Relaxed point defects in DyNbO4 (I41/a)

Each is one defect in a periodic cell, named by the atoms that it adds and removes. Nearby atoms may have rearranged, and its site needn't be the most stable one. Unless it was free, the lattice is the bulk crystal's, which may come from another functional.

One interstitial N atom (Dy24NNb24O96, charge -3), loosely relaxed in r2SCAN:
145
Lattice="7.7867 7.7867 5.4826 7.7867 -7.7867 -5.4826 -5.1911 5.1911 -10.9652" pbc="T T T"
Dy 2.606 -1.276 -15.103
O 4.312 0.025 -14.087
O 3.499 -2.633 -13.393
O 1.691 0.01 -13.34
Dy 5.178 -1.354 -12.328
Nb 2.62 1.321 -12.34
O 3.9 0.346 -11.369
O 6.479 2.437 -11.372
O 1.314 2.264 -11.335
O 3.681 -2.38 -10.716
O 6.512 4.971 -10.652
O 1.325 -0.35 -10.609
O 3.895 2.924 -10.637
O -1.212 3.015 -10.562
O 9.177 3.071 -10.579
O 1.289 4.833 -10.589
O -3.868 4.922 -10.649
O 5.888 -0.889 -10.27
N 7.885 0.689 -10.207
Dy 5.389 1.243 -9.685
Nb 7.769 3.934 -9.654
Dy 5.23 -3.806 -9.612
Nb 2.626 -1.268 -9.592
Dy 0.029 1.312 -9.616
Nb -2.657 3.836 -9.649
Nb 2.623 3.887 -9.63
Dy -0.022 6.456 -9.587
Dy 5.194 6.54 -9.625
Nb 7.721 -1.087 -9.524
O 1.722 7.637 -8.781
O 8.68 5.27 -8.684
O 6.878 7.815 -8.655
O 3.614 0.027 -8.628
O 1.65 2.622 -8.59
O -1.678 5.145 -8.64
O 3.595 5.165 -8.626
O 6.81 2.765 -8.516
O 6.786 -2.591 -8.443
O 8.946 -0.227 -8.155
O 6.102 -5.192 -7.879
O 4.154 -2.551 -7.944
O 1.026 0.033 -7.886
O -0.921 2.506 -7.868
O 4.263 2.571 -7.905
O 9.453 2.59 -7.86
O 0.97 5.193 -7.874
O 4.293 7.792 -7.886
O 6.249 0.069 -7.822
O 6.107 5.306 -7.848
O -0.79 7.681 -7.569
Nb 5.232 -1.302 -6.971
Dy 7.749 -3.87 -6.876
Dy 2.643 1.317 -6.888
Nb 0.012 3.858 -6.936
Nb 5.192 3.91 -6.94
Dy 2.629 6.497 -6.895
Dy 7.778 6.527 -6.884
Nb 5.187 9.123 -6.869
Dy 7.844 1.342 -6.816
Nb 10.369 3.897 -6.82
Nb 0.126 9.074 -6.647
O 1.967 8.506 -6.336
O -1.337 4.705 -5.96
O 8.936 4.802 -5.961
O 3.943 -0.369 -5.938
O 11.687 2.9 -5.882
O 1.299 2.993 -5.855
O 3.855 4.783 -5.921
O 6.555 8.238 -5.917
O 6.399 -2.22 -5.799
O 6.433 2.984 -5.842
O 4.047 10.166 -5.78
O 9.18 -0.268 -5.648
O 6.493 -4.816 -5.126
O 3.83 -2.943 -5.135
O 8.976 -2.9 -5.118
O 1.329 0.38 -5.145
O 6.541 0.418 -5.094
O 11.726 0.351 -5.11
O -1.322 2.212 -5.093
O 3.836 2.218 -5.106
O 9.097 2.317 -5.108
O 6.492 5.637 -5.097
O 1.292 5.766 -5.056
O 3.984 7.436 -5.112
Nb 5.186 -3.838 -4.162
Nb 10.338 -3.844 -4.192
Dy 2.594 -1.282 -4.15
Dy 2.445 8.973 -4.161
Dy 7.768 -1.244 -4.088
Nb -0.001 1.283 -4.129
Nb 5.182 1.323 -4.133
Nb 10.398 1.297 -4.146
Dy 2.548 3.936 -4.126
Dy 7.741 3.939 -4.14
Nb 5.193 6.497 -4.026
O 11.246 -2.56 -3.172
O 4.261 -0.03 -3.174
O 11.304 2.637 -3.164
O 4.282 5.073 -3.185
O 6.13 -2.58 -3.109
O 0.926 2.59 -3.114
O 6.122 2.617 -3.129
O 9.368 5.249 -3.144
O 6.258 7.774 -3.08
O 4.244 10.316 -3.142
O 9.385 0.119 -3.04
O 3.551 -2.564 -2.393
O 8.717 -2.546 -2.381
O 1.642 0.001 -2.41
O 6.821 0.002 -2.367
O 12.008 0.025 -2.422
O 3.531 2.565 -2.387
O 8.686 2.684 -2.371
O 6.801 5.194 -2.368
O 3.7 7.645 -2.389
O 1.75 5.042 -2.261
Dy 5.193 -1.284 -1.377
Dy 10.374 -1.263 -1.383
Nb 2.563 1.293 -1.379
Nb 7.794 1.32 -1.405
Nb 12.949 1.306 -1.387
Dy 5.152 3.882 -1.37
Dy 10.349 3.931 -1.42
Nb 2.525 6.52 -1.362
Nb 7.792 6.528 -1.446
Dy 5.196 9.069 -1.383
O 3.926 0.39 -0.439
O 14.316 0.409 -0.438
O 6.442 2.206 -0.448
O 1.326 2.312 -0.356
O 11.653 2.307 -0.425
O 3.866 5.514 -0.377
O 9.067 5.585 -0.407
O 6.519 7.42 -0.379
O 9.056 0.367 -0.345
O 9.082 2.988 0.329
O 3.926 2.953 0.429
O 6.475 4.801 0.37
Nb 7.781 3.886 1.375
Dy 5.188 6.443 1.373
O 6.849 7.76 2.336
O 8.767 5.179 2.388
O 6.094 5.257 3.11
Dy 7.776 6.455 4.078

One interstitial N atom (Dy24NNb24O96, charge -1), loosely relaxed in r2SCAN:
145
Lattice="7.7867 7.7867 5.4826 7.7867 -7.7867 -5.4826 -5.1911 5.1911 -10.9652" pbc="T T T"
Dy 2.593 -1.287 -15.051
O 4.247 0.005 -14.053
O 3.538 -2.582 -13.329
O 1.673 -0.004 -13.305
Dy 5.193 -1.264 -12.31
Nb 2.593 1.309 -12.3
O 6.501 2.363 -11.376
O 3.916 0.383 -11.302
O 1.264 2.25 -11.337
O 6.504 5.085 -10.788
O 9.152 2.872 -10.691
O 3.898 -2.227 -10.59
O 1.317 -0.313 -10.58
O 6.503 -0.289 -10.589
O -1.281 2.979 -10.56
O 3.84 2.972 -10.627
O 1.272 4.845 -10.568
O -3.91 4.853 -10.581
Nb 7.818 4.01 -9.824
Dy 5.194 -3.875 -9.566
Nb 2.611 -1.264 -9.58
Nb 7.783 -1.279 -9.594
Dy -0.013 1.312 -9.578
Dy 5.198 1.399 -9.57
Nb -2.596 3.921 -9.578
Nb 2.569 3.897 -9.571
Dy -0.008 6.507 -9.572
Dy 5.172 6.562 -9.592
O 7.231 2.153 -8.829
N 6.356 3.337 -8.742
O 6.849 -2.588 -8.587
O 3.558 0.014 -8.563
O 1.596 2.604 -8.585
O -1.654 5.228 -8.568
O 3.546 5.205 -8.609
O 8.68 5.202 -8.628
O 1.639 7.764 -8.589
O 6.832 7.882 -8.594
O 8.795 -0.069 -8.539
O 4.234 -2.57 -7.855
O 4.181 7.87 -7.885
O 6.126 -5.221 -7.817
O 0.943 0.022 -7.848
O 6.139 0.001 -7.818
O 9.538 2.547 -7.774
O -0.959 2.617 -7.818
O 4.119 2.595 -7.8
O 0.952 5.203 -7.837
O -0.952 7.849 -7.822
O 5.945 5.559 -7.678
Nb 5.205 3.951 -6.941
Nb 5.196 9.097 -6.853
Dy 7.775 -3.897 -6.839
Nb 5.166 -1.272 -6.832
Dy 2.575 1.317 -6.832
Dy 7.839 1.268 -6.804
Nb -0.001 3.915 -6.826
Nb 10.403 3.903 -6.815
Dy 2.626 6.476 -6.836
Dy 7.78 6.519 -6.846
Nb 0.028 9.103 -6.79
O 6.531 3.012 -5.963
O 9.074 4.858 -5.86
O 6.46 -2.254 -5.834
O 9.089 -0.377 -5.83
O 3.882 -0.311 -5.825
O 1.291 2.961 -5.833
O 11.717 2.969 -5.814
O 3.859 4.827 -5.846
O -1.304 4.872 -5.828
O 1.31 8.087 -5.819
O 6.506 8.172 -5.848
O 3.921 10.046 -5.836
O 6.5 -4.854 -5.099
O 9.045 -2.962 -5.09
O 3.86 -2.866 -5.118
O 1.269 0.376 -5.084
O 6.489 0.369 -5.098
O 11.665 0.365 -5.123
O 3.872 2.224 -5.056
O -1.306 2.258 -5.076
O 9.098 2.254 -5.078
O 1.284 5.532 -5.097
O 3.916 7.454 -5.124
O 6.533 5.594 -5.038
Nb 5.177 -3.85 -4.168
Nb 10.37 -3.872 -4.093
Dy 2.569 -1.264 -4.098
Dy 7.767 -1.299 -4.101
Nb -0.022 1.305 -4.063
Nb 5.173 1.287 -4.079
Nb 10.402 1.309 -4.079
Dy 2.605 3.9 -4.114
Dy 7.785 3.917 -4.123
Nb 5.189 6.505 -4.085
Dy 2.594 9.096 -4.109
O 6.102 -2.576 -3.119
O 11.276 -2.519 -3.139
O 4.217 0 -3.071
O 9.387 0.035 -3.096
O 0.947 2.604 -3.079
O 6.14 2.62 -3.134
O 11.316 2.639 -3.091
O 4.243 5.19 -3.103
O 9.427 5.214 -3.126
O 6.152 7.803 -3.085
O 4.269 10.385 -3.11
O 8.702 -2.58 -2.364
O 1.631 0.026 -2.356
O 6.806 0.009 -2.37
O 11.982 0.077 -2.442
O 3.555 2.602 -2.351
O 8.717 2.646 -2.359
O 3.583 7.778 -2.384
O 3.5 -2.533 -2.341
O 1.668 5.145 -2.34
O 6.835 5.191 -2.347
Dy 5.176 -1.288 -1.351
Dy 10.343 -1.245 -1.379
Nb 2.588 1.314 -1.353
Nb 7.765 1.326 -1.39
Dy 5.187 3.905 -1.362
Dy 10.347 3.957 -1.374
Nb 2.595 6.493 -1.395
Nb 7.762 6.52 -1.369
Dy 5.187 9.104 -1.356
Nb 12.906 1.3 -1.324
O 9.055 0.403 -0.369
O 6.456 2.242 -0.379
O 11.689 2.398 -0.362
O 3.889 5.555 -0.378
O 9.08 5.6 -0.38
O 6.456 7.448 -0.357
O 14.229 0.293 -0.344
O 3.877 0.363 -0.342
O 1.284 2.247 -0.347
O 3.888 2.967 0.393
O 9.064 3.005 0.375
O 6.478 4.842 0.379
Nb 7.765 3.908 1.413
Dy 5.178 6.496 1.366
O 8.706 5.251 2.364
O 6.828 7.758 2.387
O 6.131 5.16 3.081
Dy 7.796 6.479 4.113

One interstitial N atom (Dy24NNb24O96, charge +1), loosely relaxed in r2SCAN:
145
Lattice="7.7867 7.7867 5.4826 7.7867 -7.7867 -5.4826 -5.1911 5.1911 -10.9652" pbc="T T T"
Dy 2.549 -1.307 -15.077
O 4.198 -0.041 -14.094
O 3.506 -2.604 -13.334
O 1.647 0.011 -13.312
Dy 5.159 -1.365 -12.383
Nb 2.615 1.281 -12.298
O 1.294 2.265 -11.352
O 6.276 2.349 -11.376
O 3.975 0.342 -11.336
O 6.722 -0.556 -10.685
O 3.872 -2.254 -10.598
O 1.349 -0.305 -10.611
N 7.846 0.389 -10.608
O -1.308 2.941 -10.634
O 3.831 2.934 -10.604
O 9.032 2.872 -10.64
O -3.952 4.818 -10.595
O 1.207 4.844 -10.591
O 6.44 4.872 -10.602
Dy 5.181 -3.919 -9.596
Nb 2.603 -1.279 -9.577
Dy 0.008 1.313 -9.616
Dy 5.189 1.356 -9.584
Nb -2.601 3.9 -9.643
Nb 2.541 3.916 -9.629
Nb 7.78 3.924 -9.645
Dy -0.03 6.512 -9.611
Dy 5.155 6.509 -9.599
Nb 8.003 -1.359 -9.237
O 1.656 7.769 -8.654
O 6.777 -2.659 -8.559
O 3.621 -0.004 -8.589
O 1.656 2.611 -8.59
O 6.864 2.621 -8.615
O -1.673 5.202 -8.636
O 3.526 5.17 -8.599
O 8.688 5.21 -8.606
O 6.812 7.801 -8.588
O 9.018 -0.008 -8.295
O 6.308 -0.061 -7.971
O 4.215 -2.596 -7.864
O 1 0.011 -7.887
O -0.924 2.577 -7.89
O 4.291 2.563 -7.856
O 9.456 2.643 -7.857
O -1.057 7.823 -7.908
O 6.105 -5.226 -7.837
O 0.906 5.227 -7.833
O 6.104 5.228 -7.848
O 4.226 7.766 -7.845
Nb -0.244 9.278 -7.01
Nb 5.218 -1.293 -6.932
Dy 2.61 1.315 -6.859
Nb -0.02 3.884 -6.866
Nb 5.188 3.911 -6.858
Dy 2.614 6.431 -6.898
Dy 7.759 6.511 -6.852
Nb 5.177 9.092 -6.879
Dy 7.735 -3.932 -6.823
Dy 7.814 1.352 -6.829
Nb 10.365 3.916 -6.796
O 1.067 7.975 -6.134
O 6.465 -2.228 -5.866
O 3.947 -0.348 -5.898
O 11.689 2.941 -5.856
O 1.313 2.994 -5.853
O 6.499 2.98 -5.86
O -1.394 4.744 -5.922
O 3.85 4.814 -5.869
O 6.462 8.149 -5.855
O 3.866 10.017 -5.86
O 9.043 4.884 -5.84
O 9.138 -0.306 -5.732
O 6.515 0.374 -5.15
O 6.446 -4.85 -5.105
O 3.848 -2.953 -5.12
O 9.05 -2.977 -5.083
O 1.333 0.387 -5.121
O 11.682 0.361 -5.127
O -1.277 2.233 -5.1
O 3.892 2.242 -5.112
O 9.1 2.31 -5.134
O 6.428 5.569 -5.109
O 3.812 7.435 -5.089
O 1.321 5.612 -5.01
Nb 5.152 -3.875 -4.113
Nb 10.344 -3.917 -4.083
Dy 2.585 -1.291 -4.136
Dy 7.76 -1.298 -4.108
Nb 0.02 1.291 -4.096
Nb 5.2 1.287 -4.129
Nb 10.365 1.302 -4.133
Dy 2.601 3.872 -4.11
Dy 7.753 3.93 -4.114
Nb 5.152 6.526 -4.085
Dy 2.655 9.158 -4.054
O 6.107 -2.572 -3.133
O 11.398 -2.641 -3.061
O 4.22 0.008 -3.136
O 9.376 0.058 -3.087
O 0.933 2.624 -3.095
O 6.116 2.604 -3.122
O 11.296 2.595 -3.123
O 4.186 5.209 -3.112
O 9.403 5.225 -3.109
O 6.197 7.784 -3.117
O 4.279 10.372 -3.131
O 3.525 -2.582 -2.392
O 8.739 -2.621 -2.383
O 1.619 0.015 -2.397
O 6.797 0.011 -2.4
O 11.991 -0.008 -2.389
O 3.512 2.623 -2.369
O 8.698 2.64 -2.385
O 6.799 5.197 -2.387
O 1.524 5.281 -2.359
O 3.689 7.801 -2.357
Dy 5.165 -1.29 -1.393
Dy 10.279 -1.216 -1.371
Nb 2.561 1.314 -1.384
Nb 7.74 1.332 -1.411
Nb 12.927 1.278 -1.359
Dy 5.151 3.919 -1.379
Dy 10.353 3.906 -1.378
Nb 7.786 6.505 -1.429
Nb 2.599 6.6 -1.367
Dy 5.245 9.114 -1.367
O 3.838 0.343 -0.38
O 14.213 0.298 -0.35
O 1.238 2.212 -0.373
O 6.429 2.244 -0.409
O 11.627 2.244 -0.383
O 3.851 5.568 -0.387
O 9.048 5.562 -0.381
O 6.515 7.44 -0.385
O 8.986 0.364 -0.345
O 3.829 2.952 0.348
O 9.063 2.962 0.348
O 6.437 4.833 0.362
Nb 7.764 3.91 1.347
Dy 5.194 6.516 1.336
O 8.736 5.185 2.371
O 6.833 7.78 2.361
O 6.145 5.256 3.08
Dy 7.775 6.489 4.097

One interstitial N atom (Dy24NNb24O96, charge +3), relaxed in r2SCAN:
145
Lattice="7.7867 7.7867 5.4826 7.7867 -7.7867 -5.4826 -5.1911 5.1911 -10.9652" pbc="T T T"
O 4.313 0.036 -14.13
O 3.277 -2.216 -13.43
O 1.653 -0.047 -13.406
Nb 2.576 1.257 -12.358
Dy 5.267 -1.259 -12.307
O 3.916 0.34 -11.374
O 1.291 2.207 -11.354
O 6.607 2.371 -11.183
O 6.468 4.857 -10.654
O 3.906 -2.256 -10.624
O 1.316 -0.364 -10.622
O 6.521 -0.272 -10.649
O -1.282 2.895 -10.629
O 3.915 2.923 -10.553
O 1.297 4.827 -10.59
O -3.96 4.909 -10.552
O 9.127 3.004 -10.45
Nb 7.82 -1.313 -9.683
Nb 7.561 3.69 -9.676
Nb -2.606 3.878 -9.682
Dy 5.26 -3.859 -9.605
Nb 2.583 -1.357 -9.607
Dy 5.102 1.207 -9.572
Dy 0.037 1.294 -9.59
Nb 2.62 3.913 -9.582
Dy -0.009 6.471 -9.588
Dy 5.207 6.476 -9.601
O 6.901 -2.59 -8.655
O 9.135 5.087 -8.698
O 8.715 -0.067 -8.597
O 3.487 -0.044 -8.592
O 6.798 2.404 -8.593
O 1.705 2.578 -8.612
O -1.791 5.195 -8.586
O 6.885 7.691 -8.622
O 1.666 7.779 -8.561
O 3.656 5.137 -8.53
O 6.443 4.995 -7.985
O 6.185 -5.152 -7.891
O 4.247 -2.636 -7.872
O 6.037 -0.064 -7.852
O -0.912 2.602 -7.874
N 10.116 4.777 -7.933
O 0.961 5.17 -7.884
O 0.934 -0.016 -7.837
O 4.299 2.539 -7.785
O -0.908 7.786 -7.838
O 4.296 7.755 -7.822
O 9.348 2.339 -7.702
Dy 7.822 -3.806 -6.93
Nb 5.27 3.862 -6.872
Dy 2.638 6.466 -6.859
Nb 5.108 -1.341 -6.804
Dy 7.638 1.087 -6.832
Dy 2.599 1.279 -6.83
Nb 0.041 3.873 -6.845
Dy 7.749 6.553 -6.788
Nb 0.013 9.067 -6.807
Nb 5.169 9.098 -6.817
Nb 10.088 3.314 -6.309
O 6.529 -2.18 -5.899
O 6.572 2.933 -5.87
O 11.845 2.941 -5.857
O 1.379 2.967 -5.884
O 4.009 4.849 -5.854
O 6.498 8.126 -5.854
O 3.826 -0.367 -5.805
O 9.077 -0.364 -5.821
O 9.033 4.823 -5.792
O -1.22 4.909 -5.846
O 1.336 8.159 -5.831
O 3.911 10.1 -5.798
O 6.461 -4.721 -5.208
O 9.067 -2.95 -5.099
O 3.909 -2.923 -5.142
O 1.254 0.327 -5.111
O 11.684 0.332 -5.09
O 3.93 2.228 -5.086
O -1.217 2.282 -5.15
O 1.388 5.545 -5.14
O 6.506 5.54 -5.124
O 3.899 7.462 -5.106
O 6.429 0.341 -5.041
O 9.175 2.218 -4.975
Dy 7.864 -6.187 -4.386
Nb 5.149 -3.898 -4.105
Nb 10.445 -3.84 -4.145
Dy 2.552 -1.32 -4.092
Dy 7.749 -1.328 -4.095
Nb -0.002 1.297 -4.08
Dy 2.654 3.896 -4.124
Nb 5.198 6.49 -4.119
Dy 2.618 9.062 -4.062
Nb 5.151 1.286 -4.01
Dy 7.718 3.898 -4.015
Nb 10.52 1.13 -3.875
O 0.99 2.613 -3.164
O 6.118 -2.612 -3.118
O 6.147 2.603 -3.066
O 11.383 2.614 -3.092
O 9.436 5.14 -3.104
O 4.277 5.207 -3.086
O 6.141 7.799 -3.129
O 4.211 10.474 -3.105
O 11.346 -2.598 -3.025
O 9.359 -0.08 -3.025
O 4.145 -0.005 -3.024
O 3.559 -2.676 -2.412
O 1.581 -0.006 -2.38
O 6.774 0.005 -2.359
O 11.883 0.088 -2.437
O 3.614 2.57 -2.399
O 1.719 5.188 -2.369
O 8.697 -2.607 -2.349
O 8.756 2.536 -2.33
O 6.85 5.197 -2.335
O 3.555 7.812 -2.325
Dy 5.19 -1.338 -1.36
Nb 2.646 1.258 -1.439
Nb 12.987 1.353 -1.433
Dy 10.37 3.88 -1.359
Dy 5.277 9.072 -1.393
Dy 10.326 -1.334 -1.335
Nb 7.764 1.262 -1.335
Dy 5.205 3.901 -1.331
Nb 2.609 6.495 -1.341
Nb 7.795 6.495 -1.321
O 1.368 2.322 -0.51
O 14.238 0.428 -0.379
O 11.698 2.248 -0.384
O 3.854 0.301 -0.333
O 9.048 0.307 -0.306
O 6.504 2.248 -0.326
O 3.867 5.516 -0.296
O 9.075 5.506 -0.331
O 6.466 7.429 -0.337
O 3.942 2.938 0.375
O 9.125 2.924 0.404
O 6.484 4.836 0.423
Nb 7.805 3.868 1.384
Dy 5.217 6.456 1.405
O 8.714 5.158 2.434
O 6.75 7.829 2.423
O 6.116 5.222 3.211
Dy 7.763 6.522 4.158

One interstitial N atom (Dy24NNb24O96, atomic moments summing to 0.8 μB), relaxed in r2SCAN:
145
Lattice="7.7867 7.7867 5.4826 7.7867 -7.7867 -5.4826 -5.1911 5.1911 -10.9652" pbc="T T T"
Dy 2.624 -1.268 -15.063
O 4.249 0.007 -14.06
O 3.535 -2.584 -13.339
O 1.667 -0.023 -13.319
Dy 5.193 -1.278 -12.327
Nb 2.583 1.3 -12.326
O 3.91 0.376 -11.316
O 1.283 2.25 -11.34
O 6.539 2.376 -11.329
O 6.488 5.08 -10.81
O 9.2 2.88 -10.717
O 3.899 -2.228 -10.6
O 1.311 -0.321 -10.591
O 6.486 -0.282 -10.588
O -1.269 2.979 -10.566
O 3.88 2.966 -10.606
O 1.273 4.841 -10.572
O -3.905 4.857 -10.597
Nb 7.912 4.086 -9.933
Dy 5.197 -3.869 -9.572
Nb 2.594 -1.288 -9.596
Nb 7.783 -1.272 -9.601
Dy -0.007 1.312 -9.579
Dy 5.126 1.308 -9.601
Nb -2.591 3.918 -9.594
Nb 2.578 3.9 -9.584
Dy -0.006 6.5 -9.58
Dy 5.162 6.55 -9.585
O 7.237 2.345 -8.795
N 6.405 3.412 -8.732
O 6.837 -2.558 -8.578
O 3.549 0.002 -8.584
O 8.768 -0.032 -8.561
O 1.625 2.598 -8.597
O -1.657 5.226 -8.581
O 3.551 5.184 -8.583
O 8.699 5.174 -8.638
O 1.64 7.765 -8.596
O 6.833 7.856 -8.6
O 4.232 -2.562 -7.86
O 0.952 0.012 -7.856
O 4.189 7.853 -7.882
O 6.128 -5.205 -7.818
O 6.132 0.051 -7.832
O 9.541 2.532 -7.774
O -0.943 2.617 -7.822
O 4.166 2.569 -7.826
O 0.951 5.202 -7.841
O -0.954 7.844 -7.825
O 5.954 5.517 -7.664
Nb 5.182 -1.265 -6.853
Nb 5.153 3.947 -6.903
Nb 5.209 9.09 -6.863
Dy 7.779 -3.887 -6.84
Dy 7.856 1.25 -6.786
Dy 2.58 1.312 -6.839
Nb 0.003 3.916 -6.825
Nb 10.412 3.894 -6.823
Dy 2.611 6.49 -6.837
Dy 7.771 6.513 -6.835
Nb 0.024 9.109 -6.81
O 6.537 3.016 -5.997
O 9.081 4.853 -5.867
O 6.467 -2.238 -5.844
O 9.092 -0.385 -5.833
O 3.901 -0.309 -5.837
O 1.304 2.962 -5.84
O 11.721 2.967 -5.814
O 3.845 4.843 -5.823
O -1.297 4.882 -5.828
O 1.297 8.099 -5.827
O 6.515 8.168 -5.849
O 3.944 10.048 -5.843
O 6.493 -4.86 -5.109
O 9.055 -2.965 -5.088
O 3.872 -2.876 -5.121
O 1.288 0.379 -5.094
O 6.504 0.377 -5.1
O 11.665 0.356 -5.132
O 3.897 2.25 -5.088
O 9.101 2.244 -5.073
O -1.297 2.268 -5.084
O 1.283 5.537 -5.097
O 3.916 7.451 -5.12
O 6.523 5.585 -5.031
Nb 5.177 -3.86 -4.16
Nb 10.385 -3.872 -4.095
Dy 2.584 -1.27 -4.112
Dy 7.771 -1.302 -4.1
Nb -0.01 1.307 -4.078
Nb 5.174 1.287 -4.094
Nb 10.408 1.299 -4.077
Dy 2.599 3.899 -4.104
Dy 7.782 3.905 -4.127
Nb 5.187 6.503 -4.075
Dy 2.618 9.091 -4.11
O 6.123 -2.598 -3.114
O 11.299 -2.54 -3.115
O 4.229 -0.003 -3.088
O 9.395 0.024 -3.094
O 0.94 2.613 -3.087
O 6.137 2.617 -3.144
O 11.335 2.624 -3.083
O 4.235 5.193 -3.087
O 9.423 5.194 -3.137
O 6.156 7.803 -3.082
O 4.274 10.392 -3.111
O 11.981 0.075 -2.458
O 8.71 -2.585 -2.363
O 3.52 -2.547 -2.356
O 1.649 0.029 -2.373
O 6.813 0.002 -2.371
O 3.556 2.595 -2.364
O 8.72 2.632 -2.36
O 3.58 7.775 -2.383
O 1.66 5.164 -2.346
O 6.836 5.188 -2.349
Dy 5.181 -1.29 -1.358
Dy 10.343 -1.256 -1.383
Nb 2.595 1.313 -1.357
Nb 7.77 1.316 -1.387
Nb 12.885 1.322 -1.355
Dy 5.192 3.896 -1.366
Dy 10.345 3.956 -1.378
Nb 2.611 6.484 -1.385
Nb 7.763 6.517 -1.372
Dy 5.196 9.106 -1.356
O 3.885 0.359 -0.353
O 9.044 0.38 -0.352
O 1.283 2.248 -0.358
O 6.46 2.239 -0.382
O 11.677 2.391 -0.371
O 3.89 5.537 -0.36
O 9.085 5.597 -0.386
O 6.468 7.455 -0.352
O 14.192 0.266 -0.338
O 3.888 2.955 0.385
O 9.068 2.992 0.371
O 6.483 4.842 0.37
Nb 7.768 3.904 1.4
Dy 5.191 6.496 1.364
O 8.721 5.241 2.353
O 6.836 7.775 2.389
O 6.143 5.168 3.076
Dy 7.83 6.479 4.081

One interstitial Fe atom (Dy10FeNb10O40, charge +2), loosely relaxed in r2SCAN:
61
Lattice="7.7867 2.5956 -5.4826 -2.5956 7.7867 -5.4826 7.7867 2.5956 5.4826" pbc="T T T"
O 6.168 10.329 -7.852
O 4.204 7.867 -7.835
Dy 7.769 6.458 -6.837
Nb 5.208 9.078 -6.802
O 9.145 9.926 -5.975
O 1.35 8.139 -5.909
O 6.468 8.04 -5.802
O 3.907 7.437 -5.152
O 6.423 5.443 -5.112
O 1.29 5.501 -5.149
O -1.239 7.515 -5.118
O 6.509 10.655 -5.135
O 9.161 7.502 -5.016
O 11.598 10.638 -5.017
Fe 10.381 9.068 -4.782
Dy 2.542 3.818 -4.158
Dy 2.643 9.117 -4.158
Dy 7.778 3.879 -4.081
Nb 10.385 6.349 -4.056
Nb -0.004 6.445 -4.144
Nb 5.189 6.499 -4.126
Dy 7.661 9.02 -4.071
Nb 10.367 11.784 -4.051
O 11.265 7.982 -3.364
O 9.5 10.146 -3.358
O 6.136 2.682 -3.071
O 9.427 5.07 -3.074
O -0.948 5.205 -3.07
O 4.127 5.242 -3.136
O 1.068 7.678 -3.124
O 6.148 7.742 -3.059
O 3.619 2.396 -2.473
O 1.586 5.023 -2.459
O 11.949 5.336 -2.477
O 3.62 7.895 -2.477
O 6.799 5.212 -2.368
O 8.778 7.667 -2.353
O 13.858 7.816 -2.314
O 6.899 10.322 -2.313
Nb 2.585 6.472 -1.751
Dy 10.393 3.832 -1.377
Dy 5.164 3.922 -1.377
Dy 5.202 9.081 -1.354
Dy 10.385 9.063 -1.389
Nb 2.564 1.286 -1.315
Nb 7.764 6.464 -1.323
Nb 13.004 6.46 -1.33
O 3.829 5.621 -0.499
O 11.618 7.379 -0.444
O 1.327 2.34 -0.294
O 6.524 2.315 -0.332
O 9.039 5.434 -0.34
O 14.236 5.416 -0.293
O 6.516 7.512 -0.312
O 3.875 2.941 0.312
O 11.684 4.803 0.319
O 6.455 4.885 0.346
Nb 7.778 3.876 1.288
Dy 5.314 6.525 1.409
O 6.851 2.66 2.403
O 8.705 5.096 2.392

One interstitial Fe atom (Dy10FeNb10O40, charge +4, atomic moments summing to 1.9 μB), loosely relaxed in r2SCAN:
61
Lattice="7.7867 2.5956 -5.4826 -2.5956 7.7867 -5.4826 7.7867 2.5956 5.4826" pbc="T T T"
O 6.17 10.309 -7.862
O 4.223 7.876 -7.812
Dy 7.752 6.46 -6.843
Nb 5.224 9.071 -6.777
O 9.182 9.871 -6.008
O 1.36 8.17 -5.939
O 6.487 8.019 -5.76
O 6.412 5.396 -5.138
O 1.271 5.537 -5.148
O 3.923 7.448 -5.149
O -1.238 7.591 -5.144
O 6.516 10.666 -5.134
O 9.253 7.626 -4.938
O 11.506 10.548 -4.934
Fe 10.381 9.086 -4.749
Dy 2.497 3.837 -4.187
Nb -0.036 6.477 -4.16
Dy 2.679 9.139 -4.185
Dy 7.776 3.893 -4.068
Nb 10.419 6.246 -4.053
Nb 5.216 6.505 -4.144
Nb 10.328 11.927 -4.058
Dy 7.601 9.041 -4.036
O 11.229 8.03 -3.444
O 9.535 10.142 -3.439
O 6.138 2.74 -3.052
O 9.416 5.045 -3.056
O 4.101 5.288 -3.14
O 1.081 7.684 -3.136
O -0.925 5.225 -3.049
O 6.129 7.754 -3.039
O 3.661 2.338 -2.545
O 1.59 5.011 -2.473
O 11.895 5.445 -2.547
O 3.609 7.95 -2.49
O 6.79 5.262 -2.38
O 8.766 7.687 -2.336
O 13.831 7.814 -2.294
O 6.92 10.359 -2.297
Nb 2.587 6.49 -1.882
Dy 10.353 3.824 -1.379
Dy 5.199 3.964 -1.377
Dy 5.215 9.116 -1.365
Dy 10.382 9.085 -1.387
Nb 2.576 1.326 -1.299
Nb 7.743 6.506 -1.307
Nb 12.986 6.461 -1.305
O 3.791 5.713 -0.529
O 11.603 7.396 -0.463
O 6.549 2.346 -0.33
O 9.005 5.443 -0.338
O 6.495 7.566 -0.276
O 1.411 2.479 -0.219
O 14.142 5.305 -0.215
O 3.911 2.947 0.265
O 11.639 4.837 0.266
O 6.44 4.908 0.35
Nb 7.775 3.894 1.282
Dy 5.375 6.542 1.447
O 6.853 2.696 2.428
O 8.698 5.096 2.418
